Relaxed structures: amorphous SiO2/HfO2 with an oxide layer of 75% Ba and 25% In

Each slab has the added oxide between SiO2 below and HfO2 above. Learned potentials melted, quenched and relaxed it. DFT then relaxed only its middle, for up to 12 steps.

A slab (Ba6Hf24In2O105Si24), relaxed in r2SCAN:
161
Lattice="10.5 0 0 0 10.5 0 0 0 29" pbc="T T F"
O 6.88 1.986 5.04
O 9.453 3.037 5.029
O 0.9 5.006 5.133
O 8.8 5.603 5.254
O 7.811 8.13 5.275
O 8.746 0.333 5.413
O 3.539 5.602 5.431
O 6.226 5.941 5.533
Si 8.409 1.913 5.616
Si 9.922 4.499 5.649
O 1.839 7.519 5.644
O 4.389 0.881 5.692
O 4.967 3.49 5.739
Si 2.026 5.938 5.897
Si 7.684 6.596 5.876
O 2.057 10.131 5.944
Si 5.539 1.998 5.963
Si 4.941 5.082 6.049
O 10.185 8.838 5.962
Si 8.664 9.329 6.023
Si 1.22 8.806 6.386
Si 3.386 0.126 6.734
O 8.416 2.32 7.187
O 10.035 4.465 7.278
O 3.985 9.291 7.419
O 5.978 1.661 7.508
O 1.813 5.718 7.498
O 7.998 6.759 7.491
O 8.048 9.364 7.543
O 4.933 5.23 7.653
O 3.024 1.074 7.977
O 1.264 8.725 8.008
O 1.68 3.224 8.075
Si 0.859 4.606 8.192
O 5.887 7.891 8.202
Si 7.259 2.281 8.302
Si 7.469 8.053 8.343
Si 4.512 8.521 8.72
Si 2.768 2.349 8.864
O 6.74 3.713 8.915
Si 5.225 4.359 8.972
O 4.115 3.207 9.175
O 3.6 7.274 9.249
O 10.062 10.315 9.246
Si 0.43 8.885 9.409
O 7.816 1.393 9.531
O 10.018 7.636 9.639
O 0.597 4.822 9.78
O 4.652 9.551 9.944
O 7.5 8.299 9.962
Si 9.124 0.675 10.215
O 2.177 1.788 10.234
O 5.196 5.385 10.231
Si 3.975 6.427 10.575
O 1.499 9.264 10.62
Ba 8.63 5.76 10.738
O 10.008 1.913 10.826
O 2.76 5.55 11.16
Si 1.238 4.973 11.317
Si 1.054 1.974 11.359
O 8.548 10.249 11.43
Si 7.575 8.929 11.49
Si 4.662 9.152 11.516
O 4.486 7.513 11.676
O 1.304 3.448 11.972
O 6.14 9.585 12.007
Si 1.808 9.736 12.152
O 0.312 5.774 12.281
O 3.465 9.871 12.287
O 1.252 0.787 12.426
O 7.938 7.721 12.439
O 7.658 4.562 12.813
Ba 6.69 2.211 13.207
O 1.234 8.847 13.304
In 7.231 6.278 13.864
Ba 9.979 3.957 14.346
Ba 2.578 6.971 14.341
O 5.353 6.568 14.595
O 8.596 1.796 14.683
O 8.96 6.242 14.938
O 4.877 2.343 14.981
Ba 10.498 0.001 15.188
O 0.944 5.485 15.945
Si 3.762 2.701 16.049
O 2.368 1.824 16.086
O 3.408 4.341 16.138
O 1.223 8.328 16.119
Hf 10.059 7.082 16.323
In 5.103 5.708 16.416
O 8.785 8.698 16.505
Ba 7.092 1.665 16.878
O 6.447 4.239 16.959
O 3.436 6.853 17.36
O 4.264 2.424 17.617
Hf 2.058 5.15 17.663
O 5.985 9.893 17.778
O 8.854 6.427 17.863
O 0.815 10.318 17.884
O 1.221 3.31 18.03
O 6.228 6.808 17.991
Hf 2.134 8.56 18.042
O 3.335 10.218 17.962
Hf 2.158 1.406 18.129
O 0.888 6.804 18.095
Hf 7.558 8.719 18.129
O 8.742 3.309 18.181
O 8.462 0.08 18.504
Hf 7.565 4.978 18.454
O 3.704 4.917 19.068
Hf 4.784 6.735 19.434
Hf 4.851 10.156 19.387
Hf 10.229 3.432 19.487
O 3.614 8.335 19.542
Hf 10.058 10.157 19.5
Hf 4.639 3.073 19.553
Hf 10.043 6.707 19.603
O 8.9 8.383 19.652
O 5.953 1.517 19.849
O 3.281 1.646 19.808
O 0.528 1.517 19.861
O 6.124 4.901 19.931
O 0.97 5.049 19.91
O 0.943 8.556 19.881
O 8.929 5.047 20.019
O 6.132 8.519 19.964
O 10.21 3.248 21.602
O 4.961 3.253 21.61
O 4.961 6.753 21.609
O 10.209 6.752 21.602
O 4.962 10.256 21.61
O 10.211 10.253 21.606
O 2.241 3.255 21.797
O 7.49 3.255 21.803
O 2.24 6.753 21.802
O 7.49 6.756 21.809
O 2.242 10.252 21.801
O 7.492 10.258 21.804
Hf 1.126 1.502 22.083
Hf 6.376 1.506 22.093
Hf 1.128 5.002 22.084
Hf 6.378 5.005 22.094
Hf 1.128 8.503 22.085
Hf 6.379 8.507 22.092
Hf 3.712 3.253 23.193
Hf 8.966 3.253 23.191
Hf 3.715 6.752 23.194
Hf 8.968 6.753 23.193
Hf 3.714 10.253 23.193
Hf 8.965 10.255 23.192
O 2.569 1.505 23.609
O 5.012 1.503 23.57
O 7.821 1.506 23.617
O 10.264 1.504 23.562
O 2.569 5.003 23.614
O 5.012 5.004 23.568
O 7.822 5.004 23.62
O 10.264 5.001 23.559
O 2.57 8.504 23.615
O 5.012 8.502 23.565
O 7.822 8.509 23.619
O 10.264 8.498 23.561

A slab (Ba6Hf24In2O105Si24), relaxed in r2SCAN:
161
Lattice="10.5 0 0 0 10.5 0 0 0 30" pbc="T T F"
O 8.882 0.385 5.212
O 0.942 1.291 5.305
O 3.593 0.827 5.439
O 0.524 9.231 5.434
O 6.196 0.616 5.524
O 0.556 6.672 5.666
Si 10.387 0.167 5.792
O 2.601 3.229 5.947
Si 2.325 1.642 6.048
O 7.774 2.646 6.005
Si 7.65 1.052 6.058
O 9.667 4.363 6.163
O 2.803 8.039 6.171
Si 1.197 8.036 6.287
Si 4.857 0.524 6.423
O 7.023 5.058 6.428
O 5.389 7.23 6.354
Si 0.125 5.529 6.733
Si 8.195 3.984 6.784
O 4.294 5.002 6.759
Si 5.708 5.776 7.016
Si 4.173 8.086 7.031
O 4.696 9.592 7.124
Si 2.924 4.26 7.162
O 10.269 0.291 7.402
O 1.544 5.079 7.393
O 7.701 0.554 7.61
O 2.305 1.253 7.651
O 4.858 1.587 7.68
O 9.619 6.216 7.826
O 0.794 8.129 7.884
O 8.791 8.791 8.306
Si 8.999 10.402 8.312
O 8.339 3.732 8.381
O 3.883 7.493 8.525
Si 3.509 1.893 8.558
O 3.242 3.494 8.567
O 5.988 5.991 8.603
Si 9.894 7.629 8.563
Si 5.1 6.99 9.562
O 9.445 0.401 9.754
O 3.576 1.135 9.944
O 5.92 3.72 9.95
Si 7.582 3.806 9.897
O 10.336 7.448 10.076
O 5.722 8.374 10.142
Ba 1.78 9.76 10.145
O 8.072 2.453 10.67
O 8.028 5.178 10.657
O 4.677 5.993 10.779
O 1.195 5.248 10.908
Si 8.614 0.979 11.045
O 3.326 3.737 11.135
Si 4.873 4.357 11.092
O 7.335 10.443 11.189
O 7.895 7.823 11.319
Si 0.578 6.698 11.37
Si 6.681 8.9 11.423
Si 1.945 4.192 11.905
Si 8.236 6.306 11.854
O 1.607 7.784 11.904
O 9.755 0.967 12.162
Ba 4.627 1.387 12.254
O 1.062 2.901 12.341
O 9.797 6.314 12.296
O 1.954 0.461 12.368
O 5.404 3.957 12.518
O 5.822 9.006 12.752
Si 0.708 1.374 12.886
O 7.323 6.101 13.139
O 2.325 5.051 13.22
Ba 4.837 6.338 13.813
O 8.243 3.259 13.923
Ba 2.002 8.968 14.291
O 0.498 0.986 14.432
In 8.094 5.097 14.822
Si 2.095 5.089 14.879
O 8.19 0.657 15.005
Si 8.028 2.269 15.169
O 1.494 6.561 15.218
O 1.074 3.929 15.297
O 9.295 6.636 15.287
Ba 7.255 8.654 15.324
O 3.571 4.903 15.45
O 4.156 8.175 15.63
O 6.782 2.75 16.088
O 6.714 6.045 16.082
O 0.106 9.001 16.142
Hf 10.029 0.397 16.213
O 9.229 2.605 16.286
Hf 0.081 6.981 16.686
Hf 0.584 3.255 17.103
O 0.929 1.247 17.188
Ba 4.647 3.78 17.401
Hf 3.985 7.869 17.527
O 10.382 5.166 17.688
O 8.789 7.601 17.831
O 6.106 8.49 17.837
O 8.787 0.624 17.928
O 2.139 6.96 17.928
Hf 7.746 2.494 18.049
Hf 6.928 6.449 18.045
O 2.278 3.326 18.095
O 4.979 6.239 18.25
O 6.024 1.569 18.307
O 3.623 9.747 18.269
O 7.682 4.53 18.364
O 9.867 2.906 18.875
In 5.804 10.206 18.964
O 0.25 9.564 19.527
Hf 9.539 4.895 19.63
Hf 9.241 8.224 19.706
Hf 9.613 0.971 19.813
Hf 2.14 6.217 19.849
Hf 2.338 10.06 19.824
O 0.127 6.741 19.867
O 3.59 1.21 20.009
Hf 2.212 2.924 20.026
O 3.534 4.623 20.016
O 7.917 6.482 20.048
O 3.141 8.062 20.129
O 7.904 9.816 20.087
O 7.886 2.347 20.168
O 1.06 1.27 20.291
O 0.949 4.477 20.344
O 5.436 9.834 21.096
O 5.469 2.88 21.328
O 5.448 6.379 21.308
O 8.899 4.589 21.667
O 9.008 0.916 21.779
Hf 4.41 8.053 21.834
O 8.909 8.115 21.771
O 2.986 9.905 21.838
Hf 4.505 1.165 21.871
O 3.063 2.859 21.926
Hf 4.516 4.621 21.862
O 2.97 6.333 21.874
Hf 7.402 2.843 22.13
Hf 7.402 6.346 22.13
Hf 7.402 9.844 22.133
O 6.514 4.594 22.748
O 6.512 1.094 22.755
O 0.487 2.834 22.786
O 0.486 6.339 22.789
O 6.511 8.094 22.757
O 0.486 9.838 22.798
Hf 9.924 1.092 23.503
Hf 9.926 4.592 23.49
Hf 9.924 8.092 23.498
O 3.564 1.09 23.676
Hf 2.238 2.839 23.723
O 3.566 4.594 23.675
Hf 2.239 6.34 23.725
O 3.568 8.092 23.686
Hf 2.239 9.838 23.728
O 8.71 2.841 23.849
O 8.708 6.336 23.845
O 8.707 9.838 23.856
O 1.199 1.092 24.572
O 1.199 4.587 24.563
O 1.198 8.086 24.57

A slab (Ba6Hf24In2O105Si24), relaxed in r2SCAN:
161
Lattice="10.5 0 0 0 10.5 0 0 0 30" pbc="T T F"
O 8.595 2.858 5.431
O 0.786 3.398 5.607
O 10.207 0.818 5.695
O 5.875 2.416 5.752
O 2.65 5.409 5.769
O 3.262 2.797 5.906
Si 10.053 2.413 6.033
O 3.583 8.041 5.979
O 1.741 9.798 5.971
O 4.184 0.282 6.191
Si 7.246 3.088 6.332
Si 2.167 3.931 6.31
Si 4.482 1.883 6.436
O 9.866 8.601 6.389
O 5.073 6.066 6.543
Si 0.245 10.005 6.505
O 7.181 4.684 6.615
Si 3.532 6.531 6.583
O 7.477 7.368 6.581
Si 3.209 9.513 6.567
Si 6.567 6.095 7.118
Si 8.673 8.107 7.413
O 10.048 2.59 7.643
O 7.49 2.323 7.741
O 2.063 4.099 7.945
O 4.572 2.184 8.025
O 2.935 6.519 8.104
O 0.291 10.341 8.095
O 3.147 9.309 8.169
O 8.343 9.506 8.208
Si 8.811 2.454 8.663
O 6.499 6.269 8.739
O 8.938 7.068 8.682
Si 2.335 5.307 9.015
Si 9.527 10.202 9.105
O 2.796 0.828 9.55
O 9.072 1.177 9.588
Si 4.204 1.662 9.561
O 8.895 3.758 9.571
Si 2.741 9.723 9.608
Si 7.702 6.792 9.728
O 3.591 5.118 10.027
O 1.063 5.628 9.98
O 1.379 8.953 10.075
O 5.366 0.821 10.334
O 7.234 8.112 10.554
O 9.492 9.46 10.56
O 3.735 2.719 10.687
O 6.708 3.684 10.948
O 8.15 5.79 10.902
O 3.575 9.101 10.884
Si 8.273 4.173 11.001
Si 3.501 4.16 11.308
Si 2.132 8.573 11.498
Si 8.209 9.059 11.505
Si 1.213 5.767 11.63
O 7.378 10.445 11.776
Si 5.894 0.583 11.892
O 2.249 7.023 11.886
O 2.03 4.351 11.995
O 9.057 3.514 12.23
Si 6.047 3.586 12.425
O 4.62 4.405 12.426
O 10.446 5.99 12.519
Ba 0.448 1.87 12.633
O 1.462 9.585 12.556
O 5.894 2.01 12.689
O 5.014 10.131 12.848
O 8.578 8.297 12.853
O 6.851 4.449 13.491
Ba 5.966 7.008 13.558
In 10.071 7.296 14.079
Si 1.574 9.646 14.23
In 8.512 3.881 14.487
Si 4.573 10.149 14.467
O 2.95 10.449 14.486
O 1.513 8.105 14.634
O 0.403 0.157 14.664
O 10.193 2.807 14.906
O 4.829 8.66 15.001
O 5.281 0.781 15.309
O 9.577 5.476 15.381
O 5.138 5.639 15.51
O 2.258 4.814 15.69
O 9.521 8.182 15.803
Ba 4.113 2.92 16.142
O 7.162 3.637 16.201
Hf 0.646 4.104 16.347
Hf 10.464 1.124 16.496
Ba 3.151 7.116 16.549
O 1.661 2.332 16.678
O 8.482 1.032 16.814
O 7.208 7.121 16.785
Hf 6.339 5.385 16.976
Hf 9.151 6.845 17.121
Ba 6.532 9.732 17.106
O 9.976 2.838 17.732
Hf 7.951 2.69 17.837
O 0.383 5.694 17.779
O 0.66 10.356 17.816
O 8.19 4.984 18.178
O 6.119 1.684 18.307
O 4.968 4.945 18.3
O 4.448 8.601 18.289
O 9.354 8.183 18.603
Hf 0.686 9.113 19.332
O 1.93 7.447 19.447
O 2.471 4.466 19.616
Hf 0.892 5.666 19.695
Ba 1.581 1.955 19.821
O 7.652 3.012 19.946
O 7.325 10.133 19.874
O 2.271 10.023 20.032
Hf 4.288 4.921 20.143
Hf 3.797 8.707 20.068
Hf 6.267 1.342 20.227
Hf 8.357 4.924 20.25
O 7.364 6.691 20.255
Hf 8.284 8.469 20.336
O 10.231 4.066 20.36
O 4.955 3.135 20.717
O 9.96 6.717 20.714
O 4.532 6.812 20.723
O 9.982 9.874 20.679
O 4.876 10.369 20.726
O 3.417 1.512 22.361
O 8.668 1.518 22.355
O 3.413 5.015 22.359
O 8.662 5.017 22.357
O 3.416 8.515 22.362
O 8.665 8.509 22.359
O 5.945 1.512 22.548
O 5.941 5.012 22.549
O 0.693 1.51 22.557
O 0.691 5.012 22.562
O 0.693 8.505 22.56
O 5.942 8.512 22.55
Hf 4.827 3.261 22.84
Hf 10.078 3.261 22.843
Hf 4.827 6.762 22.839
Hf 10.077 6.759 22.849
Hf 4.826 10.262 22.843
Hf 10.08 10.259 22.842
Hf 2.164 1.509 23.947
Hf 7.414 1.512 23.939
Hf 2.165 5.009 23.948
Hf 7.411 5.011 23.94
Hf 2.164 8.508 23.949
Hf 7.412 8.51 23.941
O 3.457 3.261 24.313
O 8.705 3.264 24.312
O 3.46 6.762 24.316
O 8.706 6.761 24.32
O 3.458 10.264 24.319
O 8.706 10.264 24.309
O 1.016 3.26 24.373
O 6.264 3.261 24.366
O 1.018 6.759 24.38
O 6.265 6.762 24.365
O 1.016 10.258 24.372
O 6.265 10.262 24.367

A slab (Ba6Hf24In2O105Si24), relaxed in r2SCAN:
161
Lattice="10.5 0 0 0 10.5 0 0 0 29" pbc="T T F"
O 8.186 3.61 5.048
O 2.804 2.815 5.066
O 5.684 2.677 5.214
O 4.209 0.537 5.277
O 9.304 6.249 5.304
O 7.726 0.898 5.431
O 0.268 4.088 5.387
O 0.856 7.983 5.489
Si 4.201 2.12 5.639
Si 7.235 2.443 5.722
Si 9.264 4.665 5.721
O 8.827 8.846 5.73
O 6.186 9.282 5.71
O 3.549 8.567 5.797
Si 1.425 3.113 5.958
Si 9.853 7.605 6.04
Si 4.667 9.713 6.098
Si 7.643 9.903 6.123
O 0.707 1.694 6.352
Si 2.077 8.446 6.473
O 1.689 9.894 7.077
O 4.124 2.274 7.245
O 7.365 2.613 7.344
O 1.978 3.761 7.343
O 8.797 4.752 7.275
Si 0.971 0.713 7.635
O 2.145 7.383 7.705
O 10.065 7.369 7.667
O 4.688 10.034 7.687
O 7.71 10.076 7.734
Si 2.926 2.761 8.212
Si 7.881 3.848 8.262
O 10.11 0.345 8.397
O 1.993 1.491 8.642
O 6.425 4.545 8.555
Si 0.854 7.152 8.67
Si 8.617 0.015 8.953
Si 4.873 9.432 9.226
O 3.803 3.565 9.309
O 0.984 5.76 9.468
O 6.261 8.619 9.487
O 8.55 3.5 9.69
Si 5.283 4.224 9.712
O 3.725 8.328 9.651
O 1.024 8.359 9.791
O 7.915 1.1 9.91
O 8.725 9.279 9.981
O 4.628 0.139 10.303
O 5.045 5.536 10.53
Si 7.603 2.524 10.619
O 6.055 2.974 10.553
Si 2.448 8.287 10.622
Si 7.46 8.382 10.609
O 8.33 6.969 10.697
Si 1.243 5.575 11.07
O 1.898 4.199 11.505
O 2.239 6.89 11.494
O 2.516 9.645 11.539
Si 3.739 0.35 11.668
O 3.065 1.845 11.656
O 10.294 5.549 11.741
Ba 10.29 10.018 11.947
Si 8.953 6.4 12.107
O 6.934 8.675 12.082
O 7.964 2.458 12.18
Si 2.833 3.27 12.466
Ba 5.401 6.596 12.568
O 4.118 4.137 12.907
O 7.821 5.622 12.898
O 4.412 0.115 13.084
O 9.708 7.543 13.062
O 10.279 1.631 13.171
Si 8.717 1.802 13.507
O 7.934 0.435 13.821
Ba 5.718 2.375 13.942
O 2.21 2.948 13.931
O 0.518 9.398 14.262
Si 10.047 8.175 14.573
O 8.666 2.888 14.691
In 0.446 2.484 14.953
In 6.953 9.523 15.069
Ba 2.996 5.104 15.237
Ba 2.951 10.002 15.18
O 8.57 8.265 15.258
Ba 8.104 5.365 15.357
O 5.562 7.921 15.589
O 5.624 0.52 15.729
O 5.55 4.302 15.729
O 0.355 7.25 15.686
O 0.678 4.208 16.088
O 1.137 1.061 16.271
O 6.893 2.477 17.526
O 4.134 5.943 17.549
O 6.816 9.435 17.492
O 4.285 2.424 17.587
O 6.698 6.007 17.573
Hf 0.001 7.709 17.649
Hf 5.548 7.737 17.575
O 4.222 9.541 17.612
O 9.46 9.527 17.625
Hf 5.691 0.756 17.706
Hf 5.64 4.158 17.672
O 9.325 5.93 17.656
O 9.803 2.474 17.849
Hf 0.265 0.568 17.951
Hf 0.203 4.399 17.981
O 1.451 9.11 18.063
O 1.311 6.311 18.342
O 1.932 3.952 18.879
O 1.867 0.898 19.13
Hf 3.177 2.431 19.227
Hf 8.202 2.469 19.161
Hf 3.047 5.828 19.183
Hf 8 6.012 19.225
Hf 8.091 9.452 19.172
Hf 3.046 9.587 19.185
O 7.052 0.718 19.312
O 7.048 4.205 19.317
O 6.873 7.759 19.361
O 4.368 0.695 19.643
O 4.345 4.213 19.635
O 3.949 7.706 19.56
O 9.494 7.727 19.585
O 9.542 0.667 19.693
O 9.537 4.267 19.706
O 3.111 2.459 21.314
O 8.362 2.467 21.317
O 3.116 5.965 21.313
O 8.364 5.964 21.319
O 3.115 9.47 21.318
O 8.366 9.464 21.318
O 0.39 2.465 21.514
O 5.64 2.462 21.511
O 0.392 5.963 21.507
O 5.642 5.965 21.515
O 0.392 9.464 21.515
O 5.644 9.465 21.509
Hf 4.525 0.713 21.802
Hf 9.778 0.713 21.802
Hf 4.529 4.213 21.797
Hf 9.776 4.214 21.802
Hf 4.53 7.715 21.799
Hf 9.778 7.713 21.802
Hf 1.863 2.462 22.901
Hf 7.111 2.463 22.901
Hf 1.864 5.962 22.897
Hf 7.114 5.963 22.905
Hf 1.864 9.463 22.903
Hf 7.113 9.464 22.901
O 0.715 0.714 23.329
O 3.157 0.715 23.277
O 5.964 0.713 23.328
O 8.405 0.716 23.273
O 0.717 4.216 23.327
O 3.158 4.213 23.267
O 5.966 4.213 23.326
O 8.407 4.215 23.277
O 0.717 7.711 23.328
O 3.158 7.715 23.269
O 5.967 7.717 23.329
O 8.408 7.713 23.275

A slab (Ba6Hf24In2O105Si24), relaxed in r2SCAN:
161
Lattice="10.5 0 0 0 10.5 0 0 0 30" pbc="T T F"
O 7.322 1.73 5.499
O 6.641 9.567 5.579
O 9.236 10.458 5.608
O 0.609 8.67 5.724
O 7.77 4.581 5.817
O 7.495 7.1 5.765
O 1.306 0.767 5.968
O 10.034 6.24 6.03
Si 7.697 0.242 6.051
O 2.22 6.694 6.224
O 4.83 7.526 6.167
Si 6.352 8.117 6.311
Si 0.179 10.134 6.262
O 3.028 2.708 6.438
Si 7.357 3.101 6.406
Si 8.454 5.959 6.407
O 4.219 4.967 6.527
Si 0.727 7.261 6.525
Si 3.73 6.478 6.791
O 5.844 3.1 7.023
Si 1.938 1.7 7.14
Si 4.263 3.494 7.194
O 8.655 2.882 7.334
O 7.672 0.173 7.685
O 0.671 2.4 7.941
O 6.643 8.289 7.894
O 0.143 10.117 7.893
O 8.443 6.073 8.04
O 0.541 7.594 8.125
O 2.887 0.908 8.226
O 3.634 6.554 8.389
Si 9.725 2.888 8.522
Si 7.491 9.409 8.694
O 3.903 3.24 8.786
Si 0.024 8.908 8.973
O 10.012 4.357 9.156
O 8.897 8.771 9.171
Si 3.416 1.798 9.487
Si 9.095 5.626 9.514
O 9.076 2.017 9.741
Si 3.468 7.244 9.878
O 6.641 9.858 9.931
O 4.761 1.236 10.155
O 10.225 6.45 10.398
O 3.245 8.78 10.418
O 0.632 9.305 10.383
O 2.23 2.082 10.53
Ba 5.452 4.675 10.537
O 7.925 5.295 10.533
O 2.355 6.274 10.515
O 4.902 7.197 10.723
Si 5.907 0.375 10.908
Si 8.651 1.797 11.308
Si 0.989 5.877 11.275
O 7.027 1.429 11.422
O 1.019 4.27 11.508
Si 4.33 8.496 11.734
O 9.478 0.473 11.76
Si 2.186 3.156 11.787
Si 0.052 9.77 11.828
O 3.6 3.817 11.973
O 5.224 9.858 11.957
O 8.932 2.972 12.335
O 9.696 8.581 12.514
In 8.066 4.801 12.648
O 0.873 6.559 12.749
O 1.321 10.215 12.717
O 6.106 4.903 12.855
O 1.816 2.317 13.141
O 3.886 7.909 13.103
Si 10.122 7.337 13.524
O 8.878 6.326 13.724
Si 1.799 0.81 13.84
O 3.32 0.432 14.287
Ba 4.628 3.651 14.347
O 0.114 7.982 14.876
O 0.782 0.948 15.047
Ba 8.973 10.344 14.955
Ba 2.565 7.559 15.204
O 5.662 1.01 15.469
O 6.758 4.281 15.616
Si 4.157 0.416 15.743
Ba 6.746 6.761 15.802
Ba 1.334 3.222 16.135
O 3.355 5.174 16.327
O 3.988 9.408 16.385
O 3.428 1.624 16.585
In 6.669 2.554 16.626
O 8.506 1.603 16.719
O 8.238 8.768 16.672
O 2.485 7.174 18.138
O 5.262 3.089 18.185
O 5.033 7.022 18.211
Hf 3.591 5.414 18.282
O 7.718 6.674 18.304
O 2.63 3.477 18.396
O 10.384 3.511 18.352
O 10.248 6.839 18.382
Hf 8.994 8.504 18.395
O 2.425 10.469 18.402
O 5.04 0.034 18.462
O 7.835 3.575 18.451
O 9.996 10.421 18.452
Hf 9.109 1.815 18.6
Hf 3.701 8.844 18.551
Hf 3.67 1.69 18.666
Hf 8.961 5.19 18.93
O 7.489 1.471 19.732
O 7.446 8.816 19.669
Hf 6.301 6.907 19.808
Hf 1.236 3.501 19.944
Hf 6.323 3.457 19.884
O 2.253 5.339 19.944
Hf 1.158 7.058 19.875
Hf 1.037 10.435 19.901
Hf 6.252 10.418 19.988
O 4.999 5.137 20.091
O 2.291 8.732 20.129
O 2.235 1.712 20.164
O 7.514 5.218 20.333
O 4.964 8.648 20.317
O 10.245 8.663 20.346
O 4.989 1.766 20.404
O 10.249 1.756 20.363
O 10.274 5.169 20.43
O 0.876 3.448 22.028
O 6.124 3.453 22.021
O 6.125 6.949 22.019
O 0.877 6.953 22.027
O 0.877 10.45 22.031
O 6.126 10.45 22.021
O 3.595 3.45 22.213
O 8.85 3.452 22.221
O 3.599 6.951 22.221
O 8.848 6.954 22.215
O 3.598 10.453 22.214
O 8.851 10.45 22.221
Hf 4.715 1.702 22.5
Hf 9.966 1.702 22.513
Hf 4.712 5.2 22.503
Hf 9.963 5.204 22.506
Hf 4.715 8.703 22.5
Hf 9.967 8.701 22.512
Hf 2.128 3.449 23.611
Hf 7.376 3.45 23.607
Hf 2.128 6.95 23.611
Hf 7.376 6.95 23.606
Hf 7.379 10.449 23.607
Hf 2.133 10.45 23.612
O 0.834 1.702 23.988
O 3.278 1.701 24.03
O 6.082 1.703 23.974
O 8.523 1.701 24.034
O 0.831 5.205 23.979
O 3.273 5.197 24.031
O 6.078 5.201 23.978
O 8.521 5.203 24.03
O 0.837 8.7 23.986
O 3.279 8.704 24.03
O 6.083 8.702 23.975
O 8.525 8.699 24.034

A slab (Ba6Hf24In2O105Si24), relaxed in r2SCAN:
161
Lattice="10.5 0 0 0 10.5 0 0 0 29" pbc="T T F"
O 2.17 0.05 5.041
O 9.89 1.242 5
O 4.675 0.869 5.066
O 7.197 1.579 5.243
O 4.207 8.718 5.403
O 5.341 3.475 5.521
Si 0.76 0.581 5.694
Si 3.661 10.243 5.671
Si 5.706 1.906 5.786
O 4.379 6.017 5.78
O 2.787 3.875 5.883
Si 8.631 1.666 5.994
Si 4.265 4.461 6.235
Si 4.683 7.5 6.393
O 0.191 9.733 6.4
O 1.183 1.843 6.619
O 8.65 3.185 6.583
O 0.354 4.46 6.551
O 6.298 7.531 6.655
Si 1.56 3.396 6.83
O 8.454 5.859 6.958
O 8.646 0.603 7.236
Si 9.352 4.511 7.187
O 3.704 10.429 7.296
O 5.608 1.663 7.403
Si 7.62 7.162 7.542
O 8.622 8.437 7.539
Si 9.533 9.768 7.543
O 3.813 7.754 7.749
O 4.452 4.374 7.86
Si 4.726 0.668 8.326
O 2.054 3.38 8.376
O 9.582 4.357 8.783
Si 3.59 3.395 8.905
O 10.309 9.842 8.936
O 7.595 6.503 9.079
O 3.939 1.834 9.163
Si 3.69 7.44 9.316
O 5.522 10.289 9.391
O 2.184 6.896 9.483
Si 8.868 5.643 9.701
O 4.85 6.384 9.679
O 10.092 6.686 9.742
O 3.708 4.126 10.324
O 3.852 8.668 10.36
Si 0.948 7.065 10.491
Si 10.412 9.92 10.552
Si 5.096 9.588 10.824
Si 4.721 5.279 10.852
O 0.556 0.743 11.079
O 0.772 8.57 11.06
O 8.904 9.676 11.113
O 8.584 5.123 11.22
O 6.12 4.678 11.304
O 6.433 8.859 11.348
O 1.204 6.012 11.72
Ba 10.492 2.93 11.784
O 4.611 0.044 12.052
O 7.043 0.81 12.124
O 3.935 6.012 12.053
Si 7.622 9.724 12.086
Si 7.31 5.095 12.359
O 4.673 2.553 12.511
Si 2.494 5.762 12.734
Si 5.568 1.191 12.789
O 2.415 4.126 13.026
O 6.906 6.413 13.139
O 7.675 3.88 13.391
O 8.015 9.199 13.542
Si 3.565 3.068 13.614
O 2.363 6.763 13.936
Ba 0.299 8.305 13.857
O 2.702 1.787 14.107
O 10.459 1.957 14.13
O 5.793 1.199 14.383
O 4.368 3.859 14.765
Si 1.261 1.389 14.907
O 9.329 6.769 14.983
In 7.424 7.36 14.968
In 6.403 3.694 15.084
O 1.347 10.294 15.094
Ba 8.365 0.482 15.422
Ba 9.981 4.407 15.582
Ba 4.057 10.294 15.73
Ba 3.763 6.147 15.944
O 6.58 5.553 16.136
O 6.536 8.904 16.132
O 1.349 2.18 16.31
O 1.436 5.593 16.435
O 7.385 2.622 16.516
O 2.631 0.254 18.035
O 7.823 0.274 18
O 5.295 0.398 17.983
O 2.622 7.518 18.049
O 0.088 0.281 18.137
O 0.065 3.849 18.116
O 5.241 7.324 18.056
O 7.808 7.359 18.067
O 5.535 3.844 18.16
O 2.657 3.852 18.152
Hf 6.52 5.737 18.224
O 0.105 7.44 18.224
Hf 6.59 1.993 18.297
Hf 1.469 2.111 18.323
Hf 6.671 9.051 18.256
Hf 1.405 5.641 18.351
Hf 1.386 9.124 18.578
O 8.141 5.309 19.363
O 8.155 2.244 19.531
Hf 4.007 0.349 19.639
Hf 9.236 0.334 19.591
Hf 4.044 3.859 19.628
Hf 9.208 7.311 19.597
Hf 9.428 3.82 19.728
Hf 3.978 7.394 19.665
O 2.916 2.067 19.833
O 2.921 5.653 19.822
O 8.136 9.088 19.798
O 2.829 9.136 20.012
O 5.404 9.119 19.996
O 5.428 2.043 20.073
O 0.179 2.071 20.078
O 0.098 5.605 20.122
O 5.436 5.661 20.066
O 0.114 9.134 20.15
O 4.246 0.358 21.767
O 9.497 0.355 21.761
O 9.507 3.845 21.762
O 4.255 3.851 21.766
O 4.248 7.36 21.77
O 9.5 7.355 21.763
O 1.524 0.356 21.961
O 6.774 0.354 21.962
O 1.534 3.852 21.954
O 6.783 3.853 21.954
O 1.526 7.354 21.961
O 6.775 7.356 21.964
Hf 0.412 2.104 22.246
Hf 5.662 2.105 22.249
Hf 0.417 5.6 22.245
Hf 0.411 9.105 22.247
Hf 5.666 5.602 22.251
Hf 5.66 9.106 22.255
Hf 8.247 0.353 23.347
Hf 8.251 3.85 23.345
Hf 2.999 3.853 23.349
Hf 8.25 7.353 23.348
Hf 2.995 0.356 23.351
Hf 2.997 7.355 23.352
O 4.29 2.105 23.724
O 9.54 2.099 23.72
O 4.294 5.604 23.72
O 9.545 5.599 23.713
O 4.289 9.11 23.727
O 9.541 9.105 23.718
O 1.848 2.108 23.776
O 7.1 2.106 23.775
O 1.854 5.602 23.774
O 7.106 5.601 23.775
O 1.848 9.105 23.774
O 7.101 9.104 23.777
